Relaxed structures: R-3m RbNdO2(0001) on I-42d CuGaS2(101)

8 cells of RbNdO2(0001) on 3 of CuGaS2(101), with [1-100] along [11-1]; the film is strained by +2.3% and −0.3% in the plane and −0.7% along its normal. The learned potential PET-MAD placed the film on the substrate, for up to three pairs of terminations. DFT then relaxed up to 6 Å on each side of the interface, with the rest of the substrate held and the rest of the film rigid, and the same atoms of each slab alone.

The interface (30 Cu, 30 Ga, 24 Nd, 48 O, 24 Rb and 60 S atoms), relaxed in r2SCAN+rVV10:
216
Lattice="-2.6528 5.8653 0 -13.2638 -5.8653 0 0 0 57.6" pbc="T T F"
S -12.258 1.563 6.652
S -6.952 1.563 6.652
S -1.647 1.563 6.652
Cu -13.337 -5.598 7.207
Cu -10.684 0.267 7.207
Cu -5.378 0.267 7.207
Cu -13.569 -3.011 7.859
Cu -8.263 -3.011 7.859
Cu -5.611 2.854 7.859
S -14.495 -0.915 8.159
S -9.19 -0.915 8.159
S -3.884 -0.915 8.159
Ga -13.179 0.956 8.61
Ga -7.873 0.956 8.61
Ga -2.568 0.956 8.61
S -11.903 -3.18 9.315
S -9.251 2.685 9.315
S -3.945 2.685 9.315
Ga -10.619 -1.379 9.905
Ga -5.313 -1.379 9.905
Ga -2.66 4.486 9.905
S -11.946 0.38 10.489
S -6.64 0.38 10.489
S -1.335 0.38 10.489
Cu -13.263 -3.727 11.066
Cu -10.61 2.138 11.066
Cu -5.305 2.138 11.066
S -14.588 -1.967 11.666
S -9.282 -1.967 11.666
S -6.629 3.899 11.666
Cu -13.264 -0.2 12.257
Cu -7.958 -0.2 12.257
Cu -2.653 -0.2 12.257
S -11.937 -4.301 12.847
S -9.285 1.565 12.847
S -3.979 1.565 12.847
Ga -10.611 -2.533 13.44
Ga -7.958 3.332 13.44
Ga -2.653 3.332 13.44
S -11.94 -0.767 14.032
S -6.634 -0.767 14.032
S -3.982 5.098 14.032
Ga -13.264 -4.866 14.623
Ga -10.611 0.999 14.623
Ga -5.306 0.999 14.623
S -9.285 -3.099 15.217
S -6.632 2.767 15.217
S -1.326 2.767 15.217
Cu -13.264 -1.333 15.806
Cu -7.958 -1.333 15.806
Cu -5.306 4.532 15.806
S -14.588 0.433 16.398
S -9.282 0.433 16.398
S -3.977 0.433 16.398
Cu -10.611 -3.666 16.989
Cu -7.958 2.199 16.989
Cu -2.653 2.199 16.989
S -11.937 -1.901 17.578
S -6.632 -1.901 17.578
S -3.979 3.964 17.578
Ga -10.611 -0.134 18.172
Ga -5.306 -0.134 18.172
Ga -2.653 5.732 18.172
S -11.94 1.633 18.764
S -6.634 1.633 18.764
S -1.329 1.633 18.764
Ga -13.264 -2.466 19.355
Ga -7.958 -2.466 19.355
Ga -5.306 3.399 19.355
S -14.59 -0.699 19.949
S -9.285 -0.699 19.949
S -3.979 -0.699 19.949
Cu -13.264 1.066 20.538
Cu -7.958 1.066 20.538
Cu -2.653 1.066 20.538
S -11.935 -3.033 21.129
S -9.282 2.832 21.129
S -3.977 2.832 21.129
Cu -10.611 -1.267 21.721
Cu -5.306 -1.267 21.721
Cu -2.653 4.599 21.721
S -11.937 0.499 22.31
S -6.632 0.499 22.31
S -1.326 0.499 22.31
Ga -13.264 -3.599 22.904
Ga -10.611 2.266 22.904
Ga -5.306 2.266 22.904
S -14.593 -1.833 23.495
S -9.287 -1.833 23.495
S -6.634 4.032 23.495
Ga -13.239 -0.079 24.097
Ga -7.944 -0.08 24.077
Ga -2.63 -0.079 24.085
S -11.911 -4.168 24.667
S -9.274 1.681 24.662
S -3.951 1.692 24.664
Cu -7.983 3.463 25.32
Cu -2.654 3.474 25.303
Cu -10.627 -2.386 25.369
S -11.936 -0.575 25.91
S -6.639 -0.604 25.863
S -3.943 5.283 25.864
Cu -5.167 1.051 26.499
Cu -13.095 -4.728 26.553
Cu -10.445 1.131 26.556
S -6.493 2.855 26.925
S -14.471 -2.954 26.969
S -9.15 -2.963 27.013
Ga -2.646 -1.159 27.631
Ga -7.954 -1.098 27.711
Ga -13.25 -1.105 27.756
Ga -11.137 -3.313 28.027
Ga -8.452 2.521 27.974
Ga -3.044 2.446 28.132
S -4.01 0.471 28.381
S -14.646 0.509 28.462
S -9.328 0.517 28.456
S -6.496 -1.716 29.288
S -4.014 4 29.322
S -11.936 -1.795 29.422
Rb -6.523 4.072 31.924
Rb -13.121 1.064 31.953
Rb -9.828 2.415 31.996
Rb -3.16 5.629 31.991
O -12.579 -4.457 33.784
O -9.279 -3.026 33.776
O -5.964 -1.554 33.769
O -2.648 -0.055 33.759
O -12.339 -0.623 33.915
O -9.022 0.812 33.946
O -5.719 2.305 33.897
O -2.388 3.786 33.902
Nd -11.429 -2.628 34.863
Nd -8.11 -1.177 34.861
Nd -4.804 0.306 34.854
Nd -1.491 1.784 34.876
Nd -4.462 3.951 35.039
Nd -14.406 -0.452 35.076
Nd -11.09 1.002 35.095
Nd -7.768 2.475 35.067
O -13.503 -2.449 36.131
O -10.183 -0.997 36.138
O -6.857 0.474 36.124
O -3.556 1.954 36.114
O -10.561 -4.56 36.225
O -7.239 -3.095 36.22
O -3.922 -1.621 36.202
O -0.619 -0.154 36.204
Rb -12.641 -4.346 38.21
Rb -9.325 -2.879 38.21
Rb -6.009 -1.413 38.21
Rb -12.309 -0.68 38.21
Rb -2.693 0.053 38.21
Rb -8.993 0.786 38.21
Rb -5.678 2.253 38.21
Rb -2.361 3.719 38.21
O -11.424 -2.642 40.27
O -8.108 -1.175 40.27
O -14.409 -0.442 40.27
O -4.792 0.291 40.27
O -11.092 1.024 40.27
O -1.476 1.757 40.27
O -7.777 2.491 40.27
O -4.461 3.957 40.27
Nd -10.54 -4.59 41.446
Nd -7.224 -3.124 41.446
Nd -13.525 -2.391 41.446
Nd -3.909 -1.657 41.446
Nd -10.209 -0.924 41.446
Nd -0.593 -0.191 41.446
Nd -6.893 0.542 41.446
Nd -3.577 2.008 41.446
O -12.642 -4.34 42.622
O -9.326 -2.873 42.622
O -6.01 -1.407 42.622
O -12.31 -0.674 42.622
O -2.694 0.059 42.622
O -8.994 0.793 42.622
O -5.678 2.259 42.622
O -2.362 3.725 42.622
Rb -11.425 -2.635 44.682
Rb -8.109 -1.169 44.682
Rb -14.409 -0.436 44.682
Rb -4.793 0.298 44.682
Rb -11.093 1.031 44.682
Rb -1.477 1.764 44.682
Rb -7.778 2.497 44.682
Rb -4.462 3.963 44.682
O -10.522 -4.632 46.655
O -7.206 -3.166 46.655
O -13.555 -2.321 46.739
O -3.89 -1.699 46.655
O -10.239 -0.855 46.739
O -0.574 -0.233 46.655
O -6.924 0.612 46.739
O -3.608 2.078 46.739
Nd -12.65 -4.322 47.815
Nd -9.334 -2.856 47.815
Nd -6.018 -1.39 47.815
Nd -2.702 0.077 47.815
Nd -12.309 -0.676 48.068
Nd -8.993 0.79 48.068
Nd -5.678 2.256 48.068
Nd -2.362 3.723 48.068
O -11.4 -2.676 49.017
O -8.084 -1.21 49.017
O -4.768 0.257 49.017
O -1.452 1.723 49.017
O -14.466 -0.301 49.198
O -11.15 1.165 49.198
O -7.834 2.632 49.198
O -4.518 4.098 49.198
Rb -10.637 -4.359 50.983
Rb -7.321 -2.892 50.983
Rb -4.005 -1.426 50.983
Rb -0.689 0.041 50.983

The strained slab of R-3m RbNdO2(0001) alone (24 Nd, 48 O and 24 Rb atoms), relaxed in r2SCAN+rVV10:
96
Lattice="-2.6528 5.8653 0 -13.2638 -5.8653 0 0 0 33.6" pbc="T T F"
Rb -13.128 1.093 7.391
Rb -9.812 2.561 7.391
Rb -6.496 4.026 7.391
Rb -3.18 5.493 7.391
O -12.597 -4.472 9.077
O -9.281 -3.006 9.076
O -5.965 -1.539 9.076
O -2.649 -0.073 9.076
O -12.352 -0.621 9.24
O -9.037 0.845 9.24
O -5.721 2.311 9.24
O -2.405 3.778 9.24
Nd -11.445 -2.618 10.217
Nd -8.129 -1.152 10.217
Nd -4.813 0.314 10.217
Nd -1.497 1.781 10.217
Nd -14.414 -0.451 10.435
Nd -11.098 1.015 10.434
Nd -7.782 2.481 10.435
Nd -4.466 3.948 10.435
O -10.572 -4.54 11.544
O -7.256 -3.073 11.544
O -13.508 -2.449 11.462
O -3.94 -1.607 11.544
O -10.191 -0.983 11.461
O -0.624 -0.141 11.544
O -6.876 0.484 11.462
O -3.559 1.95 11.462
Rb -12.651 -4.334 13.564
Rb -9.335 -2.867 13.564
Rb -6.019 -1.401 13.564
Rb -12.32 -0.668 13.564
Rb -2.703 0.065 13.564
Rb -9.004 0.798 13.564
Rb -5.688 2.265 13.564
Rb -2.372 3.731 13.564
O -11.434 -2.63 15.624
O -8.118 -1.163 15.624
O -14.419 -0.43 15.624
O -4.803 0.303 15.624
O -11.103 1.036 15.624
O -1.487 1.769 15.624
O -7.787 2.503 15.624
O -4.471 3.969 15.624
Nd -10.551 -4.578 16.8
Nd -7.235 -3.112 16.8
Nd -13.535 -2.379 16.8
Nd -3.919 -1.646 16.8
Nd -10.219 -0.913 16.8
Nd -0.603 -0.179 16.8
Nd -6.903 0.554 16.8
Nd -3.587 2.02 16.8
O -12.652 -4.328 17.976
O -9.336 -2.861 17.976
O -6.02 -1.395 17.976
O -12.32 -0.662 17.976
O -2.704 0.071 17.976
O -9.004 0.804 17.976
O -5.688 2.271 17.976
O -2.373 3.737 17.976
Rb -11.435 -2.623 20.037
Rb -8.12 -1.157 20.037
Rb -14.42 -0.424 20.037
Rb -4.803 0.31 20.037
Rb -11.104 1.043 20.037
Rb -1.488 1.776 20.037
Rb -7.788 2.509 20.037
Rb -4.472 3.975 20.037
O -10.532 -4.62 22.01
O -7.216 -3.154 22.01
O -3.9 -1.688 22.01
O -0.584 -0.221 22.01
O -13.566 -2.309 22.093
O -10.25 -0.843 22.093
O -6.934 0.624 22.093
O -3.618 2.09 22.093
Nd -12.661 -4.31 23.169
Nd -9.345 -2.844 23.169
Nd -6.029 -1.378 23.169
Nd -2.713 0.089 23.169
Nd -12.32 -0.665 23.422
Nd -9.004 0.802 23.422
Nd -5.688 2.268 23.422
Nd -2.372 3.734 23.422
O -11.41 -2.664 24.371
O -8.094 -1.198 24.371
O -4.779 0.268 24.371
O -1.462 1.735 24.371
O -14.476 -0.289 24.552
O -11.16 1.177 24.552
O -7.844 2.644 24.552
O -4.528 4.11 24.552
Rb -10.647 -4.347 26.337
Rb -7.331 -2.88 26.337
Rb -4.016 -1.414 26.337
Rb -0.699 0.052 26.337

The interface (30 Cu, 30 Ga, 24 Nd, 48 O, 24 Rb and 60 S atoms), relaxed in r2SCAN+rVV10:
216
Lattice="-2.6528 5.8653 0 -13.2638 -5.8653 0 0 0 57.6" pbc="T T F"
S -14.59 -0.834 6.596
S -9.284 -0.834 6.596
S -3.979 -0.834 6.596
S -11.998 -3.13 7.583
S -9.345 2.735 7.583
S -4.04 2.735 7.583
Ga -13.644 0.771 7.721
Ga -8.339 0.771 7.721
Ga -3.034 0.771 7.721
Ga -10.619 -1.472 8.275
Ga -5.313 -1.472 8.275
Ga -2.661 4.394 8.275
S -11.863 0.371 9.004
S -6.557 0.371 9.004
S -1.252 0.371 9.004
Cu -13.165 -3.69 9.464
Cu -10.512 2.175 9.464
Cu -5.207 2.175 9.464
S -14.603 -1.992 10.106
S -9.297 -1.992 10.106
S -6.644 3.873 10.106
Cu -13.297 -0.219 10.687
Cu -7.991 -0.219 10.687
Cu -2.686 -0.22 10.687
S -11.937 -4.296 11.299
S -9.284 1.569 11.299
S -3.979 1.569 11.299
Ga -10.611 -2.533 11.888
Ga -7.958 3.332 11.888
Ga -2.653 3.332 11.888
S -11.94 -0.767 12.479
S -6.634 -0.767 12.479
S -3.982 5.098 12.479
Ga -13.264 -4.866 13.071
Ga -10.611 0.999 13.071
Ga -5.306 0.999 13.071
S -9.285 -3.099 13.665
S -6.632 2.767 13.665
S -1.326 2.767 13.665
Cu -13.264 -1.333 14.254
Cu -7.958 -1.333 14.254
Cu -5.306 4.532 14.254
S -14.588 0.433 14.845
S -9.282 0.433 14.845
S -3.977 0.433 14.845
Cu -10.611 -3.666 15.437
Cu -7.958 2.199 15.437
Cu -2.653 2.199 15.437
S -11.937 -1.901 16.026
S -6.632 -1.901 16.026
S -3.979 3.964 16.026
Ga -10.611 -0.134 16.62
Ga -5.306 -0.134 16.62
Ga -2.653 5.732 16.62
S -11.94 1.633 17.211
S -6.634 1.633 17.211
S -1.329 1.633 17.211
Ga -13.264 -2.466 17.803
Ga -7.958 -2.466 17.803
Ga -5.306 3.399 17.803
S -14.59 -0.699 18.396
S -9.285 -0.699 18.396
S -3.979 -0.699 18.396
Cu -13.264 1.066 18.986
Cu -7.958 1.066 18.986
Cu -2.653 1.066 18.986
S -11.935 -3.033 19.577
S -9.282 2.832 19.577
S -3.977 2.832 19.577
Cu -10.611 -1.267 20.169
Cu -5.306 -1.267 20.169
Cu -2.653 4.599 20.169
S -11.937 0.499 20.758
S -6.632 0.499 20.758
S -1.326 0.499 20.758
Ga -13.264 -3.599 21.352
Ga -10.611 2.266 21.352
Ga -5.306 2.266 21.352
S -14.593 -1.833 21.943
S -9.287 -1.833 21.943
S -6.634 4.032 21.943
Ga -13.264 -0.067 22.535
Ga -7.958 -0.067 22.535
Ga -2.653 -0.067 22.535
S -11.937 -4.165 23.128
S -9.285 1.701 23.128
S -3.979 1.701 23.128
Cu -10.611 -2.4 23.718
Cu -7.958 3.466 23.718
Cu -2.653 3.466 23.718
S -11.927 -0.627 24.312
S -6.609 -0.622 24.306
S -3.978 5.232 24.312
Cu -13.277 -4.727 24.889
Cu -10.589 1.127 24.917
Cu -5.29 1.145 24.918
S -9.274 -2.969 25.467
S -6.632 2.899 25.5
S -1.342 2.893 25.492
Ga -13.28 -1.209 26.053
Ga -7.938 -1.212 26.061
Ga -5.311 4.664 26.076
S -14.595 0.579 26.653
S -9.22 0.593 26.669
S -3.954 0.599 26.695
Ga -10.563 -3.548 27.276
Ga -7.834 2.313 27.381
Ga -2.565 2.329 27.365
S -11.861 -1.704 27.821
S -6.53 -1.703 27.851
S -3.905 4.175 27.867
Cu -10.882 0.346 28.077
Cu -0.304 0.401 28.141
Cu -5.59 0.386 28.163
Cu -8.04 -2.909 28.739
Cu -13.323 -2.845 28.864
Cu -5.357 2.975 28.87
S -9.63 -4.224 29.211
S -1.643 1.714 29.34
S -6.947 1.675 29.368
Rb -11.715 -4.726 32.034
Rb -5.108 -1.764 32.031
Rb -1.756 -0.405 32.038
Rb -8.367 -3.245 32.126
O -13.832 -4.439 33.798
O -10.513 -2.962 33.817
O -7.196 -1.487 33.829
O -3.885 -0.036 33.797
O -6.959 2.356 33.95
O -13.581 -0.584 33.95
O -10.262 0.879 33.985
O -3.632 3.805 33.958
Nd -12.677 -2.585 34.912
Nd -9.36 -1.113 34.936
Nd -6.042 0.356 34.918
Nd -2.724 1.811 34.902
Nd -15.646 -0.415 35.123
Nd -12.334 1.051 35.135
Nd -9.008 2.525 35.144
Nd -5.699 3.986 35.125
O -14.737 -2.413 36.166
O -11.431 -0.949 36.18
O -8.101 0.528 36.185
O -4.792 1.99 36.17
O -11.805 -4.513 36.259
O -8.486 -3.043 36.268
O -5.163 -1.572 36.265
O -1.853 -0.112 36.254
Rb -13.882 -4.299 38.265
Rb -10.566 -2.833 38.265
Rb -7.25 -1.367 38.265
Rb -13.55 -0.633 38.265
Rb -3.934 0.1 38.265
Rb -10.234 0.833 38.265
Rb -6.918 2.299 38.265
Rb -3.602 3.766 38.265
O -12.665 -2.595 40.325
O -9.349 -1.129 40.325
O -15.649 -0.395 40.325
O -6.033 0.338 40.325
O -12.333 1.071 40.325
O -2.717 1.804 40.325
O -9.017 2.537 40.325
O -5.701 4.003 40.325
Nd -11.781 -4.544 41.501
Nd -8.465 -3.077 41.501
Nd -14.765 -2.344 41.501
Nd -5.149 -1.611 41.501
Nd -11.45 -0.878 41.501
Nd -1.833 -0.145 41.501
Nd -8.134 0.589 41.501
Nd -4.818 2.055 41.501
O -13.882 -4.293 42.676
O -10.566 -2.827 42.676
O -7.25 -1.36 42.676
O -13.551 -0.627 42.676
O -3.934 0.106 42.676
O -10.235 0.839 42.676
O -6.919 2.305 42.676
O -3.603 3.772 42.676
Rb -12.666 -2.588 44.737
Rb -9.35 -1.122 44.737
Rb -15.65 -0.389 44.737
Rb -6.034 0.344 44.737
Rb -12.334 1.077 44.737
Rb -2.718 1.81 44.737
Rb -9.018 2.544 44.737
Rb -5.702 4.01 44.737
O -11.763 -4.586 46.71
O -8.447 -3.119 46.71
O -5.131 -1.653 46.71
O -1.815 -0.187 46.71
O -14.796 -2.274 46.794
O -11.48 -0.808 46.794
O -8.164 0.658 46.794
O -4.848 2.125 46.794
Nd -13.891 -4.276 47.87
Nd -10.575 -2.809 47.87
Nd -7.259 -1.343 47.87
Nd -3.943 0.123 47.87
Nd -13.55 -0.63 48.123
Nd -10.234 0.836 48.123
Nd -6.918 2.303 48.123
Nd -3.602 3.769 48.123
O -12.641 -2.63 49.071
O -9.325 -1.163 49.071
O -6.009 0.303 49.071
O -2.693 1.769 49.071
O -15.707 -0.254 49.253
O -12.391 1.212 49.253
O -9.075 2.678 49.253
O -5.759 4.145 49.253
Rb -11.878 -4.312 51.037
Rb -8.562 -2.846 51.037
Rb -5.246 -1.379 51.037
Rb -1.93 0.087 51.037
